Relaxed structures from a DFT study of In on Mo's site in free-standing monolayer 2H-MoS2

They can include metastable forms and reference structures, such as a clean host or a free molecule. Learned potentials proposed many of the starting structures, and made any amorphous part.

A slab (InMo35S72, net moment 3 μB), relaxed in HSE06:
108
Lattice="18.902 0 0 -9.451 16.3696 0 0 0 19" pbc="T T F"
S 0 2.01 7.909
S -1.592 4.621 7.94
S 1.592 4.621 7.94
S -3.155 7.294 7.95
S 0 7.304 7.95
S 3.155 7.294 7.95
S -1.57 10.006 7.949
S 1.57 10.006 7.95
S -6.245 12.68 7.942
S 0 12.726 7.95
S 6.244 12.679 7.942
S -7.71 15.364 7.911
S -4.653 15.437 7.941
S 4.652 15.436 7.942
S 7.709 15.363 7.91
S 3.15 1.818 7.974
S 6.31 1.822 7.953
S 9.451 1.821 7.953
S 12.591 1.822 7.954
S 15.753 1.817 7.975
S 7.879 4.548 7.954
S 11.023 4.548 7.954
S 4.734 4.553 7.953
S 14.169 4.553 7.953
S 6.303 7.273 7.953
S 9.451 7.272 7.954
S 12.599 7.274 7.953
S -4.712 9.99 7.95
S 4.711 9.99 7.95
S 7.874 9.993 7.954
S 11.027 9.993 7.954
S -3.125 12.717 7.95
S 3.125 12.716 7.951
S 9.45 12.732 7.975
S -1.557 15.454 7.95
S 1.556 15.454 7.95
Mo 9.45 0 9.502
In 18.9 -0.001 9.495
Mo 4.738 2.735 9.501
Mo 7.881 2.73 9.502
Mo 11.021 2.73 9.502
Mo 14.164 2.735 9.502
Mo -1.6 2.847 9.501
Mo 1.6 2.846 9.501
Mo -3.163 5.488 9.502
Mo 0 5.501 9.501
Mo 3.163 5.488 9.501
Mo 6.305 5.459 9.502
Mo 9.451 5.456 9.502
Mo 12.597 5.459 9.502
Mo -4.726 8.184 9.502
Mo -1.577 8.199 9.502
Mo 1.576 8.199 9.502
Mo 4.726 8.184 9.502
Mo 7.875 8.179 9.503
Mo 11.027 8.179 9.503
Mo -6.279 10.886 9.503
Mo -3.139 10.904 9.502
Mo 0 10.912 9.502
Mo 3.138 10.904 9.503
Mo 6.279 10.885 9.503
Mo 9.45 10.898 9.503
Mo -7.786 13.56 9.502
Mo -4.687 13.619 9.502
Mo -1.562 13.635 9.503
Mo 1.562 13.635 9.503
Mo 4.686 13.618 9.503
Mo 7.785 13.56 9.502
Mo -6.186 16.332 9.501
Mo 6.184 16.33 9.502
Mo -3.117 16.364 9.502
Mo 3.115 16.364 9.503
S 3.149 1.818 11.028
S 15.754 1.817 11.028
S 9.45 12.733 11.029
S 6.31 1.822 11.051
S 9.451 1.821 11.051
S 12.592 1.822 11.051
S -0.001 2.006 11.089
S 7.879 4.548 11.05
S 11.024 4.548 11.05
S -1.592 4.62 11.062
S 1.592 4.62 11.062
S 4.733 4.553 11.05
S 14.169 4.553 11.05
S -3.155 7.293 11.054
S 0 7.304 11.054
S 3.155 7.293 11.054
S 6.303 7.273 11.051
S 9.451 7.271 11.051
S 12.599 7.273 11.051
S -4.712 9.99 11.055
S -1.57 10.006 11.055
S 1.57 10.006 11.055
S 4.711 9.989 11.055
S 7.874 9.993 11.051
S 11.027 9.993 11.051
S -6.246 12.681 11.063
S -3.126 12.717 11.054
S 0 12.726 11.056
S 3.125 12.716 11.055
S 6.245 12.68 11.063
S -7.713 15.366 11.089
S -4.654 15.437 11.063
S 4.653 15.437 11.063
S 7.712 15.366 11.091
S -1.557 15.454 11.055
S 1.556 15.454 11.055

A slab (InMo35S72, net moment 1 μB), relaxed in HSE06:
108
Lattice="18.902 0 0 -9.451 16.3696 0 0 0 19" pbc="T T F"
S 0.005 2.009 7.912
S -1.591 4.618 7.942
S 1.594 4.623 7.94
S -3.154 7.293 7.948
S 0.001 7.305 7.948
S 3.156 7.294 7.948
S -4.711 9.99 7.949
S -1.57 10.006 7.948
S 1.571 10.006 7.948
S 4.712 9.989 7.948
S -6.244 12.68 7.942
S -3.124 12.717 7.949
S 0 12.726 7.948
S 3.125 12.717 7.949
S 6.244 12.677 7.941
S -7.702 15.36 7.907
S -4.651 15.437 7.942
S 4.655 15.438 7.943
S 7.712 15.36 7.912
S -1.556 15.455 7.949
S 1.558 15.454 7.949
S 3.152 1.816 7.973
S 6.311 1.823 7.952
S 9.452 1.821 7.951
S 12.592 1.822 7.952
S 15.752 1.818 7.972
S 7.88 4.548 7.952
S 11.024 4.548 7.952
S 4.735 4.554 7.951
S 14.169 4.553 7.952
S 6.304 7.274 7.952
S 9.452 7.272 7.953
S 12.6 7.274 7.952
S 7.874 9.993 7.952
S 11.027 9.994 7.953
S 9.454 12.733 7.975
Mo 9.452 0 9.501
Mo 4.739 2.737 9.5
Mo 7.882 2.73 9.501
Mo 11.022 2.73 9.501
Mo 14.165 2.735 9.501
Mo -1.6 2.839 9.5
Mo 1.599 2.847 9.5
Mo -3.163 5.488 9.5
Mo 0.002 5.502 9.5
Mo 3.166 5.49 9.5
Mo 6.306 5.459 9.501
Mo 9.452 5.456 9.501
Mo 12.598 5.459 9.501
Mo -4.725 8.184 9.501
Mo -1.576 8.198 9.501
Mo 1.577 8.199 9.501
Mo 4.726 8.184 9.501
Mo 7.876 8.179 9.501
Mo 11.028 8.179 9.501
Mo -6.279 10.885 9.501
Mo -3.138 10.904 9.501
Mo 0 10.913 9.501
Mo 3.139 10.904 9.501
Mo 6.279 10.883 9.501
Mo 9.45 10.898 9.501
Mo -7.786 13.56 9.501
Mo -4.685 13.618 9.501
Mo -1.561 13.635 9.501
Mo 1.563 13.635 9.501
Mo 4.686 13.617 9.501
Mo 7.784 13.562 9.501
Mo -6.185 16.333 9.501
Mo 6.192 16.335 9.501
In -9.446 16.364 9.497
Mo -3.115 16.365 9.501
Mo 3.116 16.365 9.501
S 3.151 1.817 11.028
S 6.311 1.823 11.049
S 12.592 1.822 11.05
S 15.753 1.818 11.029
S 7.88 4.548 11.049
S 11.024 4.548 11.049
S 4.734 4.554 11.05
S 14.169 4.553 11.049
S 6.304 7.273 11.05
S 9.452 7.272 11.049
S 11.027 9.993 11.05
S 9.453 12.734 11.028
S 9.452 1.821 11.05
S 0.005 2.008 11.087
S -1.59 4.618 11.058
S 1.594 4.623 11.06
S -3.154 7.293 11.053
S 0.001 7.304 11.053
S 3.156 7.294 11.053
S 12.6 7.273 11.05
S -4.711 9.99 11.053
S -1.57 10.006 11.054
S 1.57 10.006 11.054
S 4.711 9.989 11.054
S 7.874 9.992 11.05
S -6.244 12.68 11.061
S -3.124 12.716 11.054
S 0.001 12.726 11.054
S 3.125 12.717 11.054
S 6.244 12.677 11.062
S -7.704 15.362 11.093
S -4.652 15.438 11.061
S 4.656 15.438 11.059
S 7.714 15.361 11.088
S -1.556 15.455 11.053
S 1.558 15.455 11.053

A slab (InMo35S72, net moment 1 μB), relaxed in HSE06:
108
Lattice="18.902 0 0 -9.451 16.3696 0 0 0 19" pbc="T T F"
S 0 2.018 7.906
S -1.592 4.622 7.941
S 1.592 4.622 7.941
S -3.156 7.294 7.949
S 0 7.305 7.948
S 3.155 7.294 7.948
S -4.713 9.99 7.949
S -1.571 10.006 7.948
S 1.57 10.006 7.948
S 4.712 9.99 7.949
S -6.248 12.682 7.943
S -3.125 12.716 7.948
S 0 12.725 7.948
S 3.124 12.716 7.949
S 6.247 12.681 7.943
S -7.709 15.368 7.913
S -4.651 15.436 7.941
S 4.649 15.436 7.941
S 7.708 15.367 7.913
S -1.557 15.454 7.949
S 1.555 15.454 7.949
S 3.148 1.819 7.974
S 6.31 1.821 7.952
S 9.451 1.821 7.952
S 12.591 1.821 7.952
S 15.755 1.818 7.975
S 7.879 4.548 7.953
S 11.023 4.548 7.953
S 4.734 4.552 7.952
S 14.168 4.552 7.953
S 6.303 7.273 7.952
S 9.451 7.271 7.953
S 12.599 7.273 7.952
S 7.874 9.992 7.952
S 11.027 9.993 7.952
S 9.451 12.73 7.972
In -0.002 0.009 9.497
Mo 9.45 -0.001 9.501
Mo 4.739 2.734 9.501
Mo 7.88 2.73 9.501
Mo 11.021 2.73 9.501
Mo 14.163 2.733 9.501
Mo -1.6 2.847 9.501
Mo 1.6 2.846 9.501
Mo -3.164 5.488 9.501
Mo 0 5.502 9.501
Mo 3.164 5.488 9.501
Mo 6.305 5.459 9.501
Mo 9.451 5.456 9.501
Mo 12.597 5.459 9.501
Mo -4.726 8.185 9.501
Mo -1.577 8.199 9.501
Mo 1.576 8.199 9.501
Mo 4.726 8.184 9.501
Mo 7.875 8.178 9.501
Mo 11.026 8.179 9.501
Mo -6.281 10.885 9.501
Mo -3.139 10.904 9.501
Mo 0 10.912 9.501
Mo 3.139 10.904 9.501
Mo 6.28 10.884 9.501
Mo 9.45 10.898 9.501
Mo -7.793 13.563 9.501
Mo -4.686 13.618 9.501
Mo -1.563 13.634 9.501
Mo 1.562 13.634 9.501
Mo 4.685 13.618 9.501
Mo 7.792 13.563 9.501
Mo -6.187 16.329 9.501
Mo 6.185 16.327 9.501
Mo -3.115 16.364 9.501
Mo 3.113 16.364 9.501
S 3.147 1.819 11.027
S 6.31 1.821 11.05
S 15.755 1.818 11.027
S 7.879 4.548 11.049
S 11.023 4.548 11.049
S 4.734 4.552 11.049
S 14.168 4.552 11.049
S 9.451 7.271 11.049
S 9.451 12.731 11.03
S 9.451 1.821 11.05
S 12.591 1.821 11.05
S 0 2.017 11.094
S -1.592 4.622 11.06
S 1.592 4.621 11.06
S -3.156 7.294 11.053
S 0 7.305 11.053
S 3.155 7.293 11.053
S 6.303 7.273 11.05
S 12.599 7.273 11.05
S -4.713 9.99 11.053
S -1.571 10.006 11.054
S 1.57 10.006 11.054
S 4.712 9.99 11.053
S 7.874 9.992 11.05
S 11.027 9.993 11.05
S -6.248 12.682 11.059
S -3.125 12.716 11.054
S -0.001 12.725 11.054
S 3.124 12.716 11.054
S 6.247 12.681 11.059
S -7.711 15.369 11.087
S -4.651 15.437 11.062
S 4.65 15.436 11.062
S 7.71 15.368 11.088
S -1.557 15.453 11.054
S 1.555 15.454 11.054

A slab (InMo35S72, charge +2, net moment 1 μB), relaxed in HSE06:
108
Lattice="18.902 0 0 -9.451 16.3696 0 0 0 19" pbc="T T F"
S 6.305 1.826 7.949
S 9.452 1.822 7.949
S 12.597 1.827 7.95
S 0 2.07 7.912
S -1.598 4.647 7.937
S 1.598 4.647 7.936
S -3.16 7.296 7.95
S 0 7.316 7.948
S 3.161 7.296 7.949
S 6.305 7.268 7.949
S 12.597 7.268 7.949
S -4.715 9.988 7.948
S -1.572 10.01 7.949
S 1.574 10.011 7.949
S 4.716 9.988 7.948
S 7.874 9.979 7.949
S 11.029 9.979 7.95
S -6.255 12.673 7.943
S -3.127 12.717 7.949
S 0.001 12.731 7.949
S 3.13 12.718 7.949
S 6.257 12.675 7.944
S -7.708 15.359 7.911
S -4.651 15.434 7.94
S 4.653 15.435 7.942
S 7.709 15.361 7.912
S 3.126 1.812 7.974
S 15.775 1.815 7.974
S 4.737 4.545 7.95
S 7.879 4.545 7.952
S 11.023 4.546 7.952
S 14.164 4.546 7.951
S 9.451 7.263 7.95
S 9.452 12.703 7.963
S -1.559 15.46 7.952
S 1.562 15.461 7.953
In 0.003 0.015 9.495
Mo 6.323 0.004 9.502
Mo 9.452 0.007 9.503
Mo 12.581 0.005 9.504
Mo 4.734 2.73 9.502
Mo 7.88 2.727 9.502
Mo 11.023 2.727 9.503
Mo 14.168 2.731 9.503
Mo -1.591 2.883 9.503
Mo 1.589 2.884 9.502
Mo -3.169 5.486 9.503
Mo 0 5.512 9.502
Mo 3.169 5.485 9.502
Mo 6.304 5.456 9.502
Mo 9.451 5.451 9.502
Mo 12.598 5.456 9.503
Mo -1.579 8.203 9.503
Mo 1.58 8.203 9.502
Mo 4.733 8.182 9.502
Mo 7.876 8.169 9.502
Mo 11.026 8.169 9.502
Mo 14.17 8.182 9.503
Mo -3.143 10.905 9.502
Mo 0.001 10.916 9.503
Mo 3.145 10.906 9.503
Mo 6.287 10.879 9.502
Mo 9.452 10.881 9.501
Mo 12.617 10.878 9.502
Mo -7.81 13.549 9.501
Mo -4.692 13.619 9.502
Mo -1.564 13.637 9.503
Mo 1.566 13.638 9.503
Mo 4.694 13.62 9.503
Mo 7.813 13.55 9.501
Mo -6.193 16.302 9.502
Mo 6.196 16.306 9.502
S 3.126 1.812 11.029
S 15.776 1.814 11.031
S 9.452 12.704 11.039
S 6.305 1.827 11.055
S 9.451 1.823 11.056
S 12.597 1.828 11.057
S 0 2.068 11.089
S 4.737 4.545 11.053
S 7.879 4.545 11.052
S 11.022 4.546 11.053
S 14.165 4.547 11.055
S -1.598 4.647 11.068
S 1.598 4.646 11.068
S -3.16 7.297 11.056
S 0.001 7.316 11.057
S 3.161 7.296 11.055
S 6.306 7.268 11.055
S 9.451 7.263 11.054
S 12.597 7.269 11.056
S -4.715 9.988 11.057
S -1.572 10.01 11.057
S 1.574 10.01 11.057
S 4.717 9.988 11.056
S 7.875 9.979 11.054
S 11.028 9.979 11.054
S -6.255 12.674 11.06
S -3.128 12.717 11.056
S 0.001 12.73 11.057
S 3.13 12.718 11.056
S 6.258 12.675 11.06
S -7.71 15.361 11.089
S -4.652 15.434 11.064
S 4.655 15.435 11.064
S 7.713 15.363 11.088
S -1.56 15.46 11.053
S 1.562 15.461 11.054

A slab (InMo35S72, charge -1, net moment 2 μB), relaxed in r2SCAN+rVV10:
108
Lattice="19.0338 0 0 -9.5169 16.4837 0 0 0 19" pbc="T T F"
S 6.362 1.835 7.946
S 9.522 1.834 7.944
S 12.688 1.833 7.945
S -0.005 2.002 7.906
S 1.608 4.63 7.938
S 4.77 4.591 7.946
S 7.938 4.582 7.945
S 11.106 4.581 7.946
S 14.276 4.582 7.944
S -1.595 4.652 7.932
S -3.172 7.344 7.941
S 3.175 7.342 7.939
S 6.349 7.329 7.944
S 9.521 7.327 7.946
S 12.691 7.327 7.944
S 0.004 7.351 7.941
S -4.742 10.063 7.941
S -1.58 10.076 7.939
S 1.58 10.074 7.94
S 4.742 10.058 7.94
S 7.932 10.071 7.945
S 11.106 10.072 7.945
S -6.285 12.775 7.933
S -3.148 12.811 7.941
S -0.002 12.814 7.94
S 3.142 12.802 7.94
S 6.282 12.767 7.93
S -7.784 15.477 7.905
S 4.681 15.54 7.93
S 7.762 15.47 7.905
S -4.702 15.56 7.938
S -1.571 15.562 7.939
S 1.566 15.561 7.94
S 3.195 1.844 7.953
S 15.879 1.823 7.97
S 9.518 12.84 7.97
In 0.01 0.004 9.499
Mo 3.271 0.011 9.5
Mo 11.105 2.748 9.5
Mo 1.645 2.826 9.5
Mo 4.779 2.759 9.501
Mo 7.942 2.751 9.501
Mo 14.274 2.751 9.5
Mo -1.588 2.864 9.5
Mo -3.179 5.526 9.5
Mo 0.004 5.535 9.5
Mo 3.183 5.527 9.501
Mo 6.354 5.502 9.501
Mo 9.522 5.497 9.501
Mo 12.692 5.498 9.5
Mo -4.754 8.244 9.5
Mo 4.757 8.241 9.5
Mo 7.933 8.243 9.5
Mo 11.108 8.242 9.5
Mo -1.583 8.256 9.5
Mo 1.589 8.255 9.5
Mo -6.32 10.967 9.5
Mo -3.158 10.984 9.501
Mo 0 10.988 9.5
Mo 3.158 10.979 9.5
Mo 6.32 10.962 9.5
Mo 9.519 10.986 9.5
Mo -7.829 13.676 9.5
Mo -4.72 13.719 9.501
Mo -1.573 13.732 9.501
Mo 1.57 13.728 9.5
Mo 4.713 13.709 9.5
Mo 7.827 13.655 9.5
Mo 6.223 16.436 9.5
Mo -3.138 16.476 9.501
Mo -0.001 16.482 9.501
Mo 3.137 16.475 9.5
S 3.195 1.844 11.048
S 15.879 1.822 11.03
S 9.518 12.84 11.03
S 6.362 1.835 11.056
S 9.522 1.834 11.057
S 12.689 1.833 11.056
S -0.005 2.001 11.094
S 1.608 4.63 11.062
S 4.77 4.592 11.056
S 7.938 4.583 11.056
S 11.107 4.581 11.055
S 14.276 4.581 11.056
S -1.596 4.652 11.068
S -3.172 7.344 11.06
S 3.175 7.342 11.062
S 6.349 7.329 11.057
S 9.521 7.328 11.055
S 12.691 7.327 11.057
S 0.004 7.351 11.06
S -4.742 10.063 11.06
S -1.58 10.076 11.061
S 1.58 10.074 11.061
S 4.742 10.059 11.06
S 7.932 10.072 11.056
S 11.106 10.072 11.056
S -6.285 12.775 11.069
S -3.148 12.811 11.06
S -0.002 12.814 11.061
S 3.142 12.803 11.061
S 6.282 12.767 11.07
S -7.785 15.477 11.095
S 4.682 15.54 11.07
S 7.763 15.47 11.094
S -4.702 15.56 11.063
S -1.57 15.562 11.062
S 1.566 15.561 11.061

A slab (InMo35S72, charge -1), relaxed in r2SCAN+rVV10:
108
Lattice="19.0338 0 0 -9.5169 16.4837 0 0 0 19" pbc="T T F"
S 6.355 1.833 7.944
S 9.521 1.831 7.945
S 12.687 1.833 7.945
S 0.004 2.025 7.906
S -1.601 4.646 7.939
S 1.607 4.646 7.938
S 4.768 4.583 7.943
S 7.936 4.579 7.945
S 11.105 4.578 7.946
S 14.273 4.58 7.945
S -3.173 7.343 7.941
S 3.178 7.344 7.94
S 6.349 7.325 7.944
S 9.521 7.323 7.946
S 12.692 7.324 7.945
S 0.003 7.355 7.939
S -4.742 10.061 7.941
S -1.579 10.075 7.941
S 1.583 10.076 7.94
S 4.747 10.061 7.94
S 7.933 10.066 7.944
S 11.107 10.065 7.945
S -6.292 12.771 7.939
S -3.144 12.805 7.94
S 0.003 12.814 7.941
S 3.149 12.805 7.94
S 6.296 12.77 7.939
S -7.761 15.471 7.905
S -4.689 15.548 7.938
S 4.692 15.547 7.94
S 7.763 15.468 7.907
S -1.566 15.561 7.941
S 1.572 15.56 7.942
S 3.172 1.828 7.961
S 15.872 1.826 7.964
S 9.52 12.825 7.962
In 0 -0.001 9.499
Mo 7.938 2.747 9.5
Mo 11.104 2.747 9.502
Mo 14.272 2.75 9.502
Mo -1.602 2.848 9.501
Mo 1.613 2.847 9.5
Mo 4.77 2.751 9.499
Mo -3.182 5.525 9.501
Mo 0.003 5.543 9.5
Mo 3.188 5.526 9.5
Mo 6.351 5.496 9.5
Mo 9.52 5.493 9.501
Mo 12.691 5.496 9.502
Mo -4.754 8.242 9.501
Mo 4.76 8.242 9.5
Mo 7.933 8.238 9.501
Mo 11.107 8.237 9.501
Mo -1.583 8.255 9.501
Mo 1.589 8.255 9.501
Mo -6.321 10.962 9.501
Mo -3.157 10.981 9.501
Mo 0.002 10.988 9.501
Mo 3.162 10.981 9.501
Mo 6.325 10.961 9.501
Mo 9.52 10.979 9.501
Mo -7.853 13.668 9.501
Mo -4.714 13.712 9.501
Mo -1.571 13.728 9.501
Mo 1.576 13.727 9.502
Mo 4.718 13.71 9.502
Mo 7.857 13.665 9.501
Mo 6.249 16.448 9.502
Mo -6.245 16.453 9.5
Mo -3.136 16.477 9.5
Mo 0.003 16.481 9.502
Mo 3.141 16.477 9.502
S 3.172 1.829 11.039
S 15.873 1.826 11.039
S 9.52 12.825 11.039
S 6.354 1.834 11.056
S 9.52 1.831 11.058
S 12.687 1.833 11.059
S 0.005 2.024 11.094
S -1.6 4.646 11.063
S 1.607 4.646 11.062
S 4.767 4.582 11.056
S 7.935 4.579 11.056
S 11.105 4.579 11.057
S 14.273 4.581 11.058
S -3.172 7.343 11.061
S 3.178 7.343 11.061
S 6.349 7.325 11.056
S 9.52 7.323 11.056
S 12.692 7.324 11.058
S 0.003 7.355 11.062
S -4.742 10.061 11.062
S -1.579 10.075 11.062
S 1.584 10.075 11.062
S 4.747 10.06 11.061
S 7.933 10.065 11.057
S 11.106 10.066 11.057
S -6.292 12.772 11.063
S -3.144 12.805 11.063
S 0.002 12.814 11.062
S 3.149 12.804 11.063
S 6.296 12.769 11.063
S -7.761 15.472 11.094
S -4.689 15.549 11.062
S 4.692 15.547 11.064
S 7.765 15.468 11.095
S -1.567 15.561 11.061
S 1.571 15.56 11.062

A slab (InMo35S72, charge -1, net moment 2 μB), relaxed in HSE06:
108
Lattice="18.902 0 0 -9.451 16.3696 0 0 0 19" pbc="T T F"
S -0.004 1.995 7.911
S -1.586 4.62 7.94
S 1.597 4.598 7.946
S -3.152 7.293 7.949
S 0.003 7.299 7.949
S 3.152 7.291 7.947
S -4.711 9.993 7.949
S -1.571 10.005 7.948
S 1.566 10.003 7.948
S 4.706 9.987 7.948
S -6.242 12.686 7.94
S -3.128 12.722 7.949
S -0.004 12.724 7.948
S 3.116 12.712 7.948
S 6.232 12.675 7.937
S -7.724 15.367 7.91
S 4.642 15.429 7.937
S 7.698 15.357 7.915
S -4.67 15.453 7.946
S -1.561 15.453 7.947
S 1.552 15.451 7.948
S 3.179 1.834 7.961
S 6.32 1.821 7.954
S 9.455 1.82 7.952
S 12.598 1.819 7.953
S 15.767 1.811 7.979
S 11.028 4.549 7.954
S 14.174 4.55 7.953
S 4.737 4.562 7.954
S 7.883 4.551 7.953
S 6.304 7.278 7.953
S 9.453 7.276 7.954
S 12.602 7.276 7.952
S 7.875 10.001 7.954
S 11.028 10.001 7.953
S 9.452 12.75 7.98
In 0.016 0.007 9.499
Mo 3.252 0.017 9.5
Mo 4.749 2.742 9.5
Mo 7.888 2.733 9.5
Mo 11.027 2.729 9.5
Mo 14.171 2.732 9.5
Mo -1.578 2.847 9.5
Mo 1.641 2.807 9.5
Mo -3.159 5.487 9.5
Mo 0.002 5.496 9.5
Mo 3.16 5.49 9.5
Mo 6.31 5.464 9.5
Mo 9.455 5.459 9.5
Mo 12.602 5.459 9.5
Mo -4.723 8.186 9.501
Mo -1.574 8.198 9.5
Mo 1.576 8.197 9.5
Mo 4.722 8.184 9.5
Mo 7.877 8.186 9.501
Mo 11.029 8.184 9.501
Mo -6.278 10.89 9.501
Mo -3.138 10.907 9.501
Mo -0.003 10.911 9.501
Mo 3.133 10.901 9.5
Mo 6.272 10.884 9.5
Mo 9.452 10.907 9.501
Mo -7.773 13.579 9.5
Mo -4.689 13.623 9.501
Mo -1.564 13.636 9.501
Mo 1.557 13.632 9.5
Mo 4.675 13.612 9.5
Mo 7.766 13.555 9.5
Mo 6.171 16.318 9.499
Mo -3.115 16.361 9.5
Mo -0.003 16.367 9.5
Mo 3.111 16.36 9.5
S 3.179 1.834 11.039
S 6.32 1.821 11.047
S 9.455 1.82 11.048
S 12.598 1.819 11.047
S 15.768 1.811 11.021
S 11.028 4.549 11.047
S 14.174 4.549 11.048
S 4.737 4.562 11.047
S 7.882 4.551 11.048
S 6.304 7.278 11.048
S 9.453 7.276 11.047
S 12.602 7.276 11.049
S 7.875 10.001 11.048
S 11.027 10.001 11.048
S 9.452 12.75 11.021
S -0.004 1.995 11.089
S -1.586 4.62 11.06
S 1.597 4.598 11.054
S -3.152 7.293 11.052
S 0.003 7.299 11.052
S 3.152 7.291 11.054
S -4.711 9.993 11.052
S -1.571 10.005 11.053
S 1.566 10.003 11.053
S 4.707 9.987 11.053
S -6.242 12.686 11.061
S -3.128 12.722 11.052
S -0.004 12.724 11.053
S 3.117 12.712 11.053
S 6.233 12.676 11.064
S -7.725 15.368 11.09
S 4.643 15.43 11.064
S 7.698 15.357 11.084
S -4.67 15.453 11.055
S -1.561 15.453 11.054
S 1.552 15.452 11.053

A slab (InMo35S72, charge -1), relaxed in HSE06:
108
Lattice="18.902 0 0 -9.451 16.3696 0 0 0 19" pbc="T T F"
S -0.003 2.003 7.91
S -1.587 4.621 7.942
S 1.597 4.603 7.946
S -3.152 7.293 7.949
S 0.002 7.301 7.948
S 3.153 7.292 7.947
S -4.711 9.993 7.949
S -1.571 10.006 7.947
S 1.567 10.004 7.947
S 4.708 9.988 7.948
S -6.242 12.685 7.942
S -3.127 12.721 7.948
S -0.003 12.724 7.947
S 3.118 12.713 7.947
S 6.236 12.676 7.938
S -7.718 15.364 7.91
S 4.645 15.431 7.939
S 7.702 15.359 7.917
S -4.666 15.45 7.946
S -1.559 15.453 7.947
S 1.553 15.452 7.948
S 3.172 1.831 7.963
S 6.317 1.821 7.953
S 9.455 1.82 7.952
S 12.598 1.82 7.953
S 15.766 1.814 7.978
S 11.028 4.548 7.953
S 14.174 4.55 7.953
S 4.736 4.56 7.953
S 7.882 4.55 7.953
S 6.304 7.278 7.952
S 9.453 7.275 7.953
S 12.602 7.275 7.952
S 7.875 9.999 7.953
S 11.028 9.999 7.952
S 9.454 12.747 7.978
In 0.019 0.011 9.5
Mo 3.253 0.007 9.5
Mo 4.747 2.74 9.5
Mo 7.887 2.732 9.5
Mo 11.027 2.729 9.5
Mo 14.171 2.732 9.5
Mo -1.581 2.845 9.501
Mo 1.632 2.814 9.5
Mo -3.16 5.488 9.5
Mo 0.002 5.499 9.5
Mo 3.161 5.492 9.5
Mo 6.31 5.464 9.5
Mo 9.454 5.458 9.5
Mo 12.601 5.459 9.5
Mo -4.723 8.186 9.5
Mo -1.574 8.199 9.5
Mo 1.576 8.198 9.5
Mo 4.722 8.185 9.5
Mo 7.877 8.184 9.5
Mo 11.029 8.183 9.5
Mo -6.278 10.889 9.5
Mo -3.137 10.907 9.5
Mo -0.002 10.912 9.5
Mo 3.134 10.902 9.5
Mo 6.274 10.883 9.5
Mo 9.452 10.906 9.5
Mo -7.777 13.578 9.5
Mo -4.687 13.622 9.5
Mo -1.563 13.635 9.5
Mo 1.558 13.632 9.5
Mo 4.677 13.613 9.5
Mo 7.773 13.558 9.5
Mo 6.178 16.322 9.5
Mo -3.114 16.361 9.5
Mo -0.002 16.367 9.5
Mo 3.112 16.361 9.5
S 3.172 1.831 11.037
S 6.317 1.821 11.047
S 9.455 1.82 11.048
S 12.598 1.82 11.048
S 15.766 1.814 11.023
S 11.027 4.548 11.047
S 14.174 4.55 11.048
S 4.736 4.56 11.047
S 7.882 4.55 11.048
S 6.304 7.278 11.048
S 9.453 7.275 11.047
S 12.602 7.275 11.048
S 7.875 9.999 11.048
S 11.028 9.999 11.048
S 9.454 12.747 11.022
S -0.003 2.003 11.09
S -1.587 4.621 11.059
S 1.597 4.603 11.055
S -3.152 7.293 11.052
S 0.002 7.301 11.052
S 3.153 7.292 11.053
S -4.711 9.993 11.052
S -1.571 10.006 11.053
S 1.567 10.004 11.053
S 4.708 9.988 11.052
S -6.242 12.685 11.059
S -3.127 12.721 11.052
S -0.003 12.724 11.053
S 3.118 12.713 11.053
S 6.236 12.676 11.062
S -7.718 15.365 11.09
S 4.646 15.431 11.062
S 7.702 15.359 11.083
S -4.666 15.451 11.054
S -1.559 15.453 11.053
S 1.553 15.452 11.053
